Relaxed structures from a DFT study of these cases:
- the reaction OH* + benzotriazole → C6H4N3* + H2O on amorphous HfO2 with 6.7 OH per nm²
- benzotriazole adsorbed on amorphous HfO2 with 6.7 OH per nm²
- the reaction benzotriazole → C6H4N3* + H* (by N-H scission) on amorphous HfO2 with 6.7 OH per nm²

They can include metastable forms and reference structures, such as a clean host or a free molecule. Learned potentials proposed many of the starting structures, and made any amorphous part.

A slab (C6H19Hf28N3O63), relaxed in r2SCAN+rVV10 with the first 49 atoms held:
119
Lattice="11.0452 0 0 -0.3012 10.8186 0 0 0 32.5" pbc="T T F"
H 3.936 6.808 6
O 4.146 7.474 6.655
H 0.503 1.544 7.021
H 2.618 3.776 7.006
O 1.034 0.885 7.479
O 1.971 3.436 7.627
H 6.892 8.544 7.691
O 1.544 9.102 7.87
O 9.528 8.735 8.066
Hf 3.057 7.979 8.209
H 4.377 10.627 8.22
O 2.018 6.307 8.3
O 4.565 9.685 8.312
O 6.901 8.256 8.61
Hf -0.088 9.996 8.558
O 10.165 4.413 8.75
Hf 2.333 1.742 8.914
O 4.261 1.958 8.916
Hf 1.026 4.792 8.981
H 6.879 6.044 8.958
O 9.872 0.572 9.287
O 6.962 5.309 9.578
O 7.57 2.533 9.751
Hf 8.725 8.243 9.782
O 1.72 0.124 9.932
Hf 5.617 9.168 10.042
O 1.548 3.061 10.13
Hf 8.717 4.309 10.109
O 3.958 7.954 10.117
Hf 5.618 2.347 10.356
O 9.403 6.454 10.39
O 10.53 9.066 10.431
O 5.564 0.263 10.567
Hf 8.797 1.012 10.78
O 7.66 9.826 10.836
O 0.983 5.385 10.872
O 5.046 4.194 10.951
O 6.887 7.56 10.973
O 9.74 2.813 11.216
Hf 6.206 5.764 11.69
O 1.466 8.172 11.661
Hf 0.732 10.249 11.7
Hf -0.152 6.857 11.828
Hf 0.517 3.438 11.92
O 7.726 4.499 11.956
O 4.279 2.08 12.061
O 6.846 1.814 12.203
Hf 3.387 7.977 12.179
O 5.192 9.052 12.168
O 9.982 0.164 12.243
O 4.181 6.121 12.344
O 1.005 1.492 12.359
O 2.776 10.171 12.546
Hf 5.188 0.304 12.637
O 10.295 5.044 12.601
Hf 4.039 3.964 12.814
O 9.411 8.099 12.804
Hf 7.382 8.711 12.758
O 2.071 3.975 13.149
O 6.754 6.905 13.48
O 6.696 10.463 13.52
Hf 7.495 3.14 13.592
O 5.81 4.301 13.597
O 0.438 9.912 13.733
O 0.395 6.873 13.93
Hf 10.778 1.065 13.972
O 8.854 1.711 14.216
O -0.073 3.154 14.208
O 3.002 8.117 14.253
O 4.418 0.107 14.503
Hf 10.244 5.152 14.587
Hf 2.244 10.073 14.743
O 8.306 4.7 14.816
Hf 10.154 8.601 14.756
O 3.869 2.821 14.936
H 5.824 4.896 14.892
O 7.964 8.783 14.865
O 6.528 1.883 15.029
O 1.517 1.236 15.123
Hf 1.87 3.32 15.105
O 3.232 5.258 15.061
Hf 7.906 0.169 15.212
Hf 7.457 6.708 15.386
Hf 1.917 6.812 15.383
O 9.651 10.537 15.442
O 9.493 6.839 15.636
O 0.77 5.014 15.836
O 5.91 5.339 15.825
O 0.987 8.635 15.876
Hf 4.862 1.399 15.977
O 6.078 10.713 16.633
O 3.086 10.745 16.687
Hf 4.231 4.806 16.813
H 5.913 9.799 16.912
O 6.735 7.594 17.025
H 10.447 0.773 17.098
N 8.634 1.634 17.059
O 2.539 3.502 17.165
O 2.933 6.522 17.204
H 2.774 0.004 17.421
O 5.189 2.957 17.417
N 9.892 1.525 17.514
N 8.084 2.709 17.52
H 6.165 3.017 17.503
H 1.84 3.992 17.62
H 6.152 7.1 17.622
H 3.1 7.005 18.016
C 10.19 2.588 18.304
C 9.013 3.361 18.283
O 4.925 5.656 18.521
C 8.946 4.594 18.939
H 8.06 5.216 18.878
C 0.266 2.964 19.044
H 1.16 2.357 19.085
H 5.483 5.111 19.081
C 10.071 4.991 19.629
C 0.18 4.181 19.695
H 10.075 5.947 20.138
H 1.03 4.528 20.27

A slab (C6H19Hf28N3O63), relaxed in r2SCAN+rVV10 with the first 49 atoms held:
119
Lattice="11.0452 0 0 -0.3012 10.8186 0 0 0 32.5" pbc="T T F"
H 3.936 6.808 6
O 4.146 7.474 6.655
H 0.503 1.544 7.021
H 2.618 3.776 7.006
O 1.034 0.885 7.479
O 1.971 3.436 7.627
H 6.892 8.544 7.691
O 1.544 9.102 7.87
O 9.528 8.735 8.066
Hf 3.057 7.979 8.209
H 4.377 10.627 8.22
O 2.018 6.307 8.3
O 4.565 9.685 8.312
O 6.901 8.256 8.61
Hf -0.088 9.996 8.558
O 10.165 4.413 8.75
Hf 2.333 1.742 8.914
O 4.261 1.958 8.916
Hf 1.026 4.792 8.981
H 6.879 6.044 8.958
O 9.872 0.572 9.287
O 6.962 5.309 9.578
O 7.57 2.533 9.751
Hf 8.725 8.243 9.782
O 1.72 0.124 9.932
Hf 5.617 9.168 10.042
O 1.548 3.061 10.13
Hf 8.717 4.309 10.109
O 3.958 7.954 10.117
Hf 5.618 2.347 10.356
O 9.403 6.454 10.39
O 10.53 9.066 10.431
O 5.564 0.263 10.567
Hf 8.797 1.012 10.78
O 7.66 9.826 10.836
O 0.983 5.385 10.872
O 5.046 4.194 10.951
O 6.887 7.56 10.973
O 9.74 2.813 11.216
Hf 6.206 5.764 11.69
O 1.466 8.172 11.661
Hf 0.732 10.249 11.7
Hf -0.152 6.857 11.828
Hf 0.517 3.438 11.92
O 7.726 4.499 11.956
O 4.279 2.08 12.061
O 6.846 1.814 12.203
Hf 3.387 7.977 12.179
O 5.192 9.052 12.168
O 9.981 0.159 12.236
O 0.989 1.484 12.34
O 4.175 6.112 12.329
O 2.799 10.168 12.545
Hf 5.174 0.297 12.636
O 10.296 5.036 12.596
Hf 4.028 4 12.775
O 9.398 8.091 12.797
Hf 7.37 8.718 12.77
O 2.084 3.883 13.169
O 6.727 6.89 13.474
Hf 7.494 3.126 13.58
O 5.782 4.246 13.605
O 6.68 10.47 13.552
O 0.453 9.895 13.721
O 0.394 6.864 13.915
Hf 10.784 1.056 13.976
O 8.848 1.705 14.194
O -0.082 3.148 14.237
O 3.022 8.109 14.244
O 4.408 0.173 14.515
Hf 10.235 5.146 14.581
Hf 10.153 8.584 14.745
Hf 2.24 10.078 14.746
O 8.288 4.685 14.805
H 5.829 4.814 14.941
O 7.939 8.751 14.866
O 3.221 5.218 15.018
O 1.569 1.225 15.061
Hf 7.949 0.162 15.235
O 6.571 1.923 15.15
Hf 1.857 3.311 15.159
O 3.901 2.869 15.274
Hf 7.428 6.682 15.373
Hf 1.928 6.802 15.375
O 9.646 10.501 15.352
O 9.463 6.824 15.619
O 0.757 5.042 15.819
O 5.926 5.232 15.873
O 0.993 8.612 15.857
Hf 4.901 1.31 16.072
H 7.352 3.075 16.62
O 6.122 10.64 16.66
O 3.079 10.683 16.704
Hf 4.177 4.674 16.791
H 6.006 9.71 16.919
O 6.648 7.57 16.99
N 8.733 1.652 17.06
N 8.161 2.86 17.202
O 2.366 3.57 17.242
O 2.966 6.458 17.172
H 2.436 10.755 17.415
H 6.034 7.07 17.549
O 5.051 2.796 17.603
H 1.676 4.117 17.642
N 9.82 1.583 17.761
C 8.919 3.64 18.002
H 3.157 6.916 17.994
H 8.014 5.624 18.14
C 9.986 2.797 18.373
C 8.828 4.968 18.427
H 5.259 2.761 18.537
O 4.903 5.51 18.502
H 5.623 5.14 19.016
C -0.043 3.261 19.215
C 9.857 5.416 19.232
H 0.776 2.615 19.504
C -0.122 4.577 19.624
H 9.848 6.445 19.567
H 0.654 4.985 20.261

A slab (C6H19Hf28N3O63), relaxed in r2SCAN+rVV10 with the first 49 atoms held:
119
Lattice="11.0452 0 0 -0.3012 10.8186 0 0 0 32.5" pbc="T T F"
H 3.936 6.808 6
O 4.146 7.474 6.655
H 0.503 1.544 7.021
H 2.618 3.776 7.006
O 1.034 0.885 7.479
O 1.971 3.436 7.627
H 6.892 8.544 7.691
O 1.544 9.102 7.87
O 9.528 8.735 8.066
Hf 3.057 7.979 8.209
H 4.377 10.627 8.22
O 2.018 6.307 8.3
O 4.565 9.685 8.312
O 6.901 8.256 8.61
Hf -0.088 9.996 8.558
O 10.165 4.413 8.75
Hf 2.333 1.742 8.914
O 4.261 1.958 8.916
Hf 1.026 4.792 8.981
H 6.879 6.044 8.958
O 9.872 0.572 9.287
O 6.962 5.309 9.578
O 7.57 2.533 9.751
Hf 8.725 8.243 9.782
O 1.72 0.124 9.932
Hf 5.617 9.168 10.042
O 1.548 3.061 10.13
Hf 8.717 4.309 10.109
O 3.958 7.954 10.117
Hf 5.618 2.347 10.356
O 9.403 6.454 10.39
O 10.53 9.066 10.431
O 5.564 0.263 10.567
Hf 8.797 1.012 10.78
O 7.66 9.826 10.836
O 0.983 5.385 10.872
O 5.046 4.194 10.951
O 6.887 7.56 10.973
O 9.74 2.813 11.216
Hf 6.206 5.764 11.69
O 1.466 8.172 11.661
Hf 0.732 10.249 11.7
Hf -0.152 6.857 11.828
Hf 0.517 3.438 11.92
O 7.726 4.499 11.956
O 4.279 2.08 12.061
O 6.846 1.814 12.203
Hf 3.387 7.977 12.179
O 5.192 9.052 12.168
O 9.973 0.179 12.26
O 1.003 1.495 12.362
O 4.181 6.133 12.354
O 2.782 10.179 12.547
Hf 5.174 0.309 12.621
O 10.292 5.05 12.61
Hf 7.379 8.7 12.745
Hf 4.036 3.947 12.819
O 9.406 8.104 12.787
O 2.063 4.035 13.147
O 6.756 6.899 13.474
O 6.707 10.473 13.486
Hf 7.482 3.158 13.597
O 5.811 4.333 13.598
O 0.45 9.914 13.74
O 0.386 6.887 13.94
Hf 10.78 1.07 13.999
O -0.057 3.161 14.208
O 8.853 1.747 14.281
O 2.972 8.123 14.268
O 4.452 0.117 14.49
Hf 10.239 5.154 14.598
O 3.865 2.803 14.733
Hf 10.135 8.612 14.734
Hf 2.267 10.102 14.747
O 8.294 4.708 14.838
O 7.936 8.774 14.845
H 5.777 4.936 14.922
O 1.54 1.242 15.109
O 6.534 1.916 15.053
Hf 1.881 3.343 15.097
Hf 7.868 0.17 15.156
O 3.211 5.255 15.157
Hf 7.448 6.723 15.389
Hf 1.889 6.83 15.413
O 9.605 10.528 15.396
O 9.483 6.854 15.633
O 0.768 5.019 15.841
O 5.869 5.389 15.846
Hf 4.788 1.483 15.938
O 0.937 8.657 15.93
O 6.061 10.775 16.601
O 3.138 10.774 16.654
Hf 4.21 4.892 16.904
H 5.845 9.871 16.875
O 6.761 7.64 17.029
O 2.773 3.319 17.078
H 6.284 3.242 17.192
O 2.91 6.603 17.242
O 5.343 3.069 17.326
H 2.802 0.137 17.375
H 0.113 9.824 17.616
H 6.186 7.169 17.65
H 2.264 2.967 17.842
H 3.041 7.108 18.047
H 8.165 10.238 18.103
N 0.002 10.713 18.111
C 8.873 0.402 18.311
N 1.407 0.627 18.296
C 10.244 0.653 18.335
H 6.984 1.33 18.615
C 8.055 1.477 18.615
N 1.087 1.832 18.642
O 4.916 5.754 18.586
C 10.765 1.915 18.675
C 8.571 2.754 18.921
C 9.928 2.996 18.961
H 7.878 3.556 19.146
H 10.337 3.969 19.199
H 5.52 5.272 19.155

A slab (C6H19Hf28N3O63), relaxed in r2SCAN+rVV10 with the first 49 atoms held:
119
Lattice="11.0452 0 0 -0.3012 10.8186 0 0 0 32.5" pbc="T T F"
H 3.936 6.808 6
O 4.146 7.474 6.655
H 0.503 1.544 7.021
H 2.618 3.776 7.006
O 1.034 0.885 7.479
O 1.971 3.436 7.627
H 6.892 8.544 7.691
O 1.544 9.102 7.87
O 9.528 8.735 8.066
Hf 3.057 7.979 8.209
H 4.377 10.627 8.22
O 2.018 6.307 8.3
O 4.565 9.685 8.312
O 6.901 8.256 8.61
Hf -0.088 9.996 8.558
O 10.165 4.413 8.75
Hf 2.333 1.742 8.914
O 4.261 1.958 8.916
Hf 1.026 4.792 8.981
H 6.879 6.044 8.958
O 9.872 0.572 9.287
O 6.962 5.309 9.578
O 7.57 2.533 9.751
Hf 8.725 8.243 9.782
O 1.72 0.124 9.932
Hf 5.617 9.168 10.042
O 1.548 3.061 10.13
Hf 8.717 4.309 10.109
O 3.958 7.954 10.117
Hf 5.618 2.347 10.356
O 9.403 6.454 10.39
O 10.53 9.066 10.431
O 5.564 0.263 10.567
Hf 8.797 1.012 10.78
O 7.66 9.826 10.836
O 0.983 5.385 10.872
O 5.046 4.194 10.951
O 6.887 7.56 10.973
O 9.74 2.813 11.216
Hf 6.206 5.764 11.69
O 1.466 8.172 11.661
Hf 0.732 10.249 11.7
Hf -0.152 6.857 11.828
Hf 0.517 3.438 11.92
O 7.726 4.499 11.956
O 4.279 2.08 12.061
O 6.846 1.814 12.203
Hf 3.387 7.977 12.179
O 5.192 9.052 12.168
O 9.974 0.175 12.258
O 1.001 1.494 12.353
O 4.179 6.131 12.354
Hf 5.179 0.31 12.621
O 10.292 5.051 12.608
O 2.786 10.186 12.55
Hf 7.376 8.695 12.745
Hf 4.038 3.947 12.821
O 9.402 8.103 12.786
O 2.066 4.023 13.151
O 6.75 6.896 13.476
O 6.713 10.472 13.479
Hf 7.483 3.157 13.596
O 5.81 4.328 13.601
O 0.453 9.908 13.739
O 0.382 6.893 13.94
Hf 10.782 1.068 13.992
O -0.06 3.16 14.206
O 8.857 1.747 14.275
O 2.969 8.123 14.265
O 4.474 0.102 14.496
Hf 10.236 5.157 14.595
Hf 10.129 8.612 14.729
Hf 2.278 10.113 14.739
O 3.867 2.809 14.784
O 8.291 4.71 14.839
O 7.932 8.77 14.847
H 5.77 4.925 14.942
O 6.539 1.915 15.043
Hf 7.878 0.167 15.146
O 1.548 1.238 15.08
Hf 1.872 3.337 15.104
O 3.208 5.253 15.157
Hf 7.443 6.712 15.393
Hf 1.891 6.825 15.409
O 9.607 10.531 15.39
O 9.479 6.855 15.631
O 0.764 5.025 15.83
Hf 4.812 1.468 15.949
O 5.861 5.376 15.862
O 0.939 8.654 15.938
O 6.116 10.817 16.632
O 3.124 10.804 16.653
Hf 4.191 4.874 16.911
H 5.942 9.924 16.966
O 2.687 3.343 17.112
O 6.779 7.614 17.051
O 2.903 6.594 17.242
H 2.741 0.255 17.311
O 5.276 3.038 17.379
H 6.23 3.187 17.379
H 0.403 9.608 17.429
H 6.187 7.138 17.654
H 2.122 3.076 17.857
N 0.131 10.405 18.038
N 1.299 0.601 18.143
H 3.027 7.097 18.05
H 8.555 9.132 18.299
C 9.963 10.792 18.506
O 4.913 5.748 18.578
C 8.73 10.15 18.633
N 0.73 1.639 18.664
C 10.467 1.305 18.919
H 5.526 5.273 19.144
C 8.019 0.08 19.203
H 6.741 10.45 19.324
C 9.426 2.05 19.479
C 8.208 1.415 19.615
H 9.582 3.073 19.797
H 7.371 1.947 20.052

A slab (C6H19Hf28N3O63), relaxed in r2SCAN+rVV10 with the first 49 atoms held:
119
Lattice="11.0452 0 0 -0.3012 10.8186 0 0 0 32.5" pbc="T T F"
H 3.936 6.808 6
O 4.146 7.474 6.655
H 0.503 1.544 7.021
H 2.618 3.776 7.006
O 1.034 0.885 7.479
O 1.971 3.436 7.627
H 6.892 8.544 7.691
O 1.544 9.102 7.87
O 9.528 8.735 8.066
Hf 3.057 7.979 8.209
H 4.377 10.627 8.22
O 2.018 6.307 8.3
O 4.565 9.685 8.312
O 6.901 8.256 8.61
Hf -0.088 9.996 8.558
O 10.165 4.413 8.75
Hf 2.333 1.742 8.914
O 4.261 1.958 8.916
Hf 1.026 4.792 8.981
H 6.879 6.044 8.958
O 9.872 0.572 9.287
O 6.962 5.309 9.578
O 7.57 2.533 9.751
Hf 8.725 8.243 9.782
O 1.72 0.124 9.932
Hf 5.617 9.168 10.042
O 1.548 3.061 10.13
Hf 8.717 4.309 10.109
O 3.958 7.954 10.117
Hf 5.618 2.347 10.356
O 9.403 6.454 10.39
O 10.53 9.066 10.431
O 5.564 0.263 10.567
Hf 8.797 1.012 10.78
O 7.66 9.826 10.836
O 0.983 5.385 10.872
O 5.046 4.194 10.951
O 6.887 7.56 10.973
O 9.74 2.813 11.216
Hf 6.206 5.764 11.69
O 1.466 8.172 11.661
Hf 0.732 10.249 11.7
Hf -0.152 6.857 11.828
Hf 0.517 3.438 11.92
O 7.726 4.499 11.956
O 4.279 2.08 12.061
O 6.846 1.814 12.203
Hf 3.387 7.977 12.179
O 5.192 9.052 12.168
O 9.97 0.166 12.259
O 4.167 6.112 12.323
O 0.988 1.484 12.35
Hf 5.16 0.3 12.631
O 10.338 5.034 12.641
O 2.802 10.18 12.55
Hf 4.021 4.008 12.747
O 9.409 8.099 12.779
Hf 7.376 8.687 12.759
O 2.091 3.863 13.168
O 6.725 6.889 13.486
O 6.688 10.459 13.504
Hf 7.476 3.139 13.604
O 5.747 4.23 13.62
O 0.466 9.909 13.73
O 0.403 6.886 13.922
Hf 10.796 1.065 13.992
O 8.865 1.733 14.246
O 3.047 8.118 14.234
O -0.063 3.142 14.288
O 4.433 0.18 14.531
O 8.226 4.785 14.612
Hf 10.213 5.133 14.655
Hf 10.163 8.595 14.727
O 7.965 8.767 14.837
Hf 2.261 10.089 14.758
H 5.768 4.894 14.922
O 3.235 5.186 15.024
Hf 7.931 0.137 15.146
O 1.58 1.217 15.095
O 6.594 1.881 15.142
Hf 1.874 3.329 15.161
Hf 1.943 6.811 15.346
O 3.909 2.851 15.364
Hf 7.44 6.685 15.414
O 9.648 10.524 15.395
O 9.484 6.865 15.6
O 0.824 5.079 15.801
O 5.857 5.31 15.858
O 1.028 8.619 15.868
Hf 4.962 1.296 16.108
O 3.138 10.647 16.721
O 6.248 10.653 16.694
Hf 4.175 4.62 16.781
O 6.533 7.766 16.883
H 6.164 9.698 16.913
H 10.869 1.945 17.034
N 9.293 4.366 16.954
O 3.025 6.463 17.168
O 2.316 3.605 17.276
N 8.288 5.12 17.288
H 5.915 7.268 17.427
H 2.518 10.722 17.451
O 5.007 2.759 17.636
H 1.636 4.218 17.58
C 10.024 2.071 17.701
C 9.252 3.239 17.723
H 3.012 7.004 17.958
N 7.605 4.561 18.284
H 10.196 0.122 18.539
H 5.291 2.833 18.547
H 6.644 4.938 18.521
C 9.647 1.056 18.557
C 8.15 3.358 18.593
O 5.056 5.23 18.591
H 4.774 5.964 19.138
C 8.557 1.196 19.442
C 7.797 2.347 19.489
H 8.305 0.368 20.093
H 6.967 2.451 20.177

A slab (C6H19Hf28N3O63), relaxed in r2SCAN+rVV10 with the first 49 atoms held:
119
Lattice="11.0452 0 0 -0.3012 10.8186 0 0 0 32.5" pbc="T T F"
H 3.936 6.808 6
O 4.146 7.474 6.655
H 0.503 1.544 7.021
H 2.618 3.776 7.006
O 1.034 0.885 7.479
O 1.971 3.436 7.627
H 6.892 8.544 7.691
O 1.544 9.102 7.87
O 9.528 8.735 8.066
Hf 3.057 7.979 8.209
H 4.377 10.627 8.22
O 2.018 6.307 8.3
O 4.565 9.685 8.312
O 6.901 8.256 8.61
Hf -0.088 9.996 8.558
O 10.165 4.413 8.75
Hf 2.333 1.742 8.914
O 4.261 1.958 8.916
Hf 1.026 4.792 8.981
H 6.879 6.044 8.958
O 9.872 0.572 9.287
O 6.962 5.309 9.578
O 7.57 2.533 9.751
Hf 8.725 8.243 9.782
O 1.72 0.124 9.932
Hf 5.617 9.168 10.042
O 1.548 3.061 10.13
Hf 8.717 4.309 10.109
O 3.958 7.954 10.117
Hf 5.618 2.347 10.356
O 9.403 6.454 10.39
O 10.53 9.066 10.431
O 5.564 0.263 10.567
Hf 8.797 1.012 10.78
O 7.66 9.826 10.836
O 0.983 5.385 10.872
O 5.046 4.194 10.951
O 6.887 7.56 10.973
O 9.74 2.813 11.216
Hf 6.206 5.764 11.69
O 1.466 8.172 11.661
Hf 0.732 10.249 11.7
Hf -0.152 6.857 11.828
Hf 0.517 3.438 11.92
O 7.726 4.499 11.956
O 4.279 2.08 12.061
O 6.846 1.814 12.203
Hf 3.387 7.977 12.179
O 5.192 9.052 12.168
O 9.96 0.167 12.256
O 0.983 1.48 12.338
O 4.174 6.111 12.33
O 2.802 10.169 12.535
Hf 5.155 0.299 12.629
O 10.293 5.037 12.59
Hf 4.025 4.003 12.763
O 9.398 8.089 12.791
Hf 7.374 8.696 12.754
O 2.087 3.875 13.164
O 6.732 6.882 13.471
O 6.684 10.459 13.515
Hf 7.472 3.118 13.623
O 5.767 4.235 13.615
O 0.456 9.905 13.721
O 0.389 6.863 13.911
Hf 10.785 1.064 13.985
O -0.077 3.158 14.227
O 3.022 8.117 14.244
O 8.852 1.721 14.266
O 4.39 0.223 14.499
Hf 10.225 5.148 14.574
Hf 10.159 8.589 14.737
O 8.28 4.699 14.812
Hf 2.249 10.093 14.756
H 5.782 4.882 14.919
O 7.928 8.747 14.854
O 3.196 5.211 15.017
O 1.57 1.234 15.068
O 6.572 1.867 15.15
Hf 7.911 0.129 15.171
Hf 1.862 3.331 15.161
O 3.896 2.875 15.316
O 9.631 10.502 15.345
Hf 7.43 6.687 15.385
Hf 1.928 6.807 15.37
O 9.471 6.834 15.637
O 0.736 5.05 15.827
O 5.869 5.325 15.838
O 0.972 8.614 15.842
Hf 4.899 1.308 16.099
O 6.134 10.62 16.647
O 3.131 10.631 16.685
Hf 4.183 4.679 16.804
H 5.995 9.687 16.889
O 6.731 7.58 17.045
O 2.951 6.464 17.167
O 2.331 3.628 17.261
H 2.632 10.421 17.499
O 5.01 2.79 17.634
H 1.669 4.255 17.579
H 6.11 7.074 17.593
H 9.947 2.833 17.863
H 7.959 1.403 18.014
C 10.082 1.773 18.046
H 3.014 6.928 18.006
C 8.939 0.948 18.119
C 0.309 1.261 18.208
H 1.193 1.885 18.152
C 8.725 10.4 18.335
H 7.85 9.763 18.372
C 0.11 10.707 18.433
O 4.925 5.508 18.498
C 10.016 9.89 18.478
H 5.15 2.757 18.581
N 1.215 9.916 18.633
H 10.063 7.758 18.707
N 10.532 8.65 18.694
N 0.831 8.691 18.778
H 5.656 5.12 18.982

A slab (C6H17Hf28N3O62), relaxed in r2SCAN+rVV10 with the first 49 atoms held:
116
Lattice="11.0452 0 0 -0.3012 10.8186 0 0 0 32.5" pbc="T T F"
H 3.936 6.808 6
O 4.147 7.473 6.655
H 0.503 1.544 7.021
H 2.618 3.776 7.005
O 1.034 0.885 7.479
O 1.971 3.436 7.627
H 6.892 8.544 7.691
O 1.544 9.102 7.869
O 9.528 8.735 8.066
Hf 3.057 7.979 8.209
H 4.377 10.627 8.22
O 2.018 6.307 8.3
O 4.565 9.685 8.312
O 6.901 8.257 8.61
Hf -0.088 9.996 8.559
O 10.165 4.413 8.75
Hf 2.333 1.742 8.914
O 4.261 1.958 8.916
Hf 1.026 4.792 8.981
H 6.879 6.044 8.958
O 9.872 0.572 9.287
O 6.962 5.309 9.578
O 7.571 2.533 9.751
Hf 8.725 8.243 9.782
O 1.72 0.124 9.932
Hf 5.617 9.168 10.042
O 1.548 3.061 10.13
Hf 8.717 4.309 10.109
O 3.958 7.954 10.117
Hf 5.618 2.347 10.356
O 9.403 6.454 10.389
O 10.53 9.066 10.431
O 5.564 0.263 10.567
Hf 8.797 1.012 10.78
O 7.66 9.826 10.836
O 0.983 5.385 10.872
O 5.046 4.194 10.951
O 6.887 7.56 10.973
O 9.74 2.813 11.216
Hf 6.206 5.764 11.69
O 1.466 8.172 11.661
Hf 0.733 10.249 11.7
Hf -0.152 6.857 11.828
Hf 0.517 3.438 11.92
O 7.726 4.499 11.956
O 4.279 2.079 12.061
O 6.846 1.814 12.203
Hf 3.387 7.977 12.179
O 5.192 9.052 12.168
O 9.969 0.174 12.229
O 0.995 1.492 12.347
O 4.199 6.132 12.366
O 2.785 10.172 12.537
O 10.285 5.052 12.589
Hf 5.2 0.306 12.654
Hf 4.05 3.955 12.848
O 9.386 8.107 12.85
Hf 7.384 8.752 12.765
O 2.074 4.035 13.157
O 6.823 6.862 13.406
Hf 7.449 3.119 13.602
O 6.713 10.456 13.595
O 5.8 4.367 13.698
O 0.443 9.887 13.712
O 0.402 6.85 13.922
Hf 10.736 1.061 13.965
O -0.07 3.158 14.16
O 8.824 1.757 14.292
O 3.004 8.12 14.251
O 4.41 0.106 14.505
Hf 10.29 5.126 14.574
Hf 2.227 10.083 14.735
O 3.817 2.808 14.798
O 8.31 4.723 14.76
Hf 10.168 8.586 14.779
O 6.462 1.904 15.013
H 5.745 5.093 15.048
O 7.828 8.633 14.999
O 1.498 1.229 15.068
Hf 1.854 3.29 15.087
O 3.286 5.301 15.147
Hf 7.523 6.597 15.199
O 9.57 10.462 15.218
Hf 7.877 0.226 15.355
Hf 1.921 6.816 15.376
O 9.506 6.791 15.65
O 0.806 5.001 15.813
O 0.966 8.626 15.857
Hf 4.755 1.447 15.956
O 5.891 5.593 15.961
O 3.293 -0.001 16.673
O 6.215 0.049 16.67
Hf 4.164 4.913 16.945
O 2.607 3.435 17.141
O 2.858 6.603 17.247
H 2.602 0.12 17.338
N 8.845 1.181 17.253
O 5.219 3.076 17.327
H 6.178 3.144 17.419
H 5.991 10.332 17.461
N 9.996 1.743 17.572
N 8.439 10.718 17.649
H 1.881 3.69 17.722
H 2.89 7.073 18.083
C 10.69 0.787 18.247
C 9.604 10.428 18.273
O 4.666 5.619 18.744
C 0.914 0.813 18.844
H 1.517 1.713 18.857
H 9.48 8.34 18.861
C 10.077 9.245 18.856
H 5.244 5.128 19.331
C 0.29 9.279 19.415
C 1.067 10.46 19.418
H 0.696 8.385 19.873
H 2.042 10.441 19.891

A slab (C6H17Hf28N3O62), relaxed in r2SCAN+rVV10 with the first 49 atoms held:
116
Lattice="11.0452 0 0 -0.3012 10.8186 0 0 0 32.5" pbc="T T F"
H 3.936 6.808 6
O 4.146 7.474 6.655
H 0.503 1.544 7.021
H 2.618 3.776 7.005
O 1.034 0.885 7.479
O 1.971 3.436 7.627
H 6.892 8.544 7.691
O 1.544 9.102 7.87
O 9.528 8.735 8.066
Hf 3.057 7.979 8.209
H 4.377 10.627 8.22
O 2.018 6.307 8.3
O 4.565 9.685 8.312
O 6.901 8.256 8.61
Hf -0.088 9.996 8.558
O 10.165 4.413 8.75
Hf 2.333 1.742 8.914
O 4.261 1.958 8.916
Hf 1.026 4.792 8.981
H 6.879 6.044 8.958
O 9.872 0.572 9.287
O 6.962 5.309 9.578
O 7.57 2.533 9.751
Hf 8.725 8.243 9.782
O 1.72 0.124 9.932
Hf 5.617 9.168 10.042
O 1.548 3.061 10.13
Hf 8.717 4.309 10.109
O 3.958 7.954 10.117
Hf 5.618 2.347 10.356
O 9.403 6.454 10.39
O 10.53 9.066 10.431
O 5.564 0.263 10.567
Hf 8.797 1.012 10.78
O 7.66 9.826 10.836
O 0.983 5.385 10.872
O 5.046 4.194 10.951
O 6.887 7.56 10.973
O 9.74 2.813 11.216
Hf 6.206 5.764 11.69
O 1.466 8.172 11.661
Hf 0.732 10.249 11.7
Hf -0.152 6.857 11.828
Hf 0.517 3.438 11.92
O 7.726 4.499 11.956
O 4.279 2.08 12.061
O 6.846 1.814 12.203
Hf 3.387 7.977 12.179
O 5.192 9.052 12.168
O 10.031 0.177 12.204
O 1.042 1.506 12.357
O 4.186 6.127 12.351
O 10.295 5.049 12.637
O 2.807 10.176 12.563
Hf 5.196 0.302 12.673
Hf 3.974 3.93 12.765
Hf 7.375 8.727 12.793
O 9.395 8.105 12.855
O 2.052 4.11 13.14
O 6.758 6.871 13.44
Hf 7.528 3.096 13.588
O 5.79 4.43 13.641
O 6.722 10.463 13.594
O 0.47 9.894 13.731
O 0.418 6.841 13.946
Hf 10.797 1.049 13.972
O 8.868 1.739 14.155
O -0.012 3.142 14.176
O 3.046 8.115 14.247
H 5.53 4.953 14.418
O 4.434 0.159 14.541
O 3.852 2.79 14.548
Hf 10.302 5.098 14.639
O 8.28 4.737 14.738
Hf 10.18 8.574 14.791
Hf 2.272 10.092 14.754
O 6.485 1.957 14.938
O 7.868 8.651 14.993
O 1.554 1.223 15.088
Hf 1.937 3.295 15.077
O 3.404 5.258 15.201
Hf 7.89 0.294 15.319
Hf 7.518 6.611 15.265
O 9.58 10.485 15.258
Hf 1.987 6.811 15.38
O 9.538 6.785 15.681
O 0.908 4.985 15.817
O 1.01 8.61 15.864
Hf 4.728 1.608 15.953
O 6.044 6.041 16.421
O 3.378 0.034 16.705
O 6.259 0.179 16.671
N 8.771 1.712 16.916
O 3.091 3.071 16.922
H 6.54 3.359 16.929
N 9.545 2.799 16.981
O 5.583 3.296 17.044
Hf 4.4 5.068 16.972
O 3.022 6.757 17.195
H 5.672 10.217 17.152
H 2.693 0.191 17.364
N 9.085 0.755 17.779
H 2.617 2.904 17.752
C 10.421 2.533 17.984
H 2.867 7.121 18.07
H 0.582 4.327 18.207
C 10.152 1.226 18.468
C 0.402 3.313 18.544
O 4.104 5.134 18.945
C 10.94 0.646 19.472
C 1.167 2.73 19.536
H 4.661 4.64 19.551
H 10.439 10.462 19.832
C 0.927 1.406 19.982
H 1.961 3.308 19.998
H 1.557 0.997 20.763
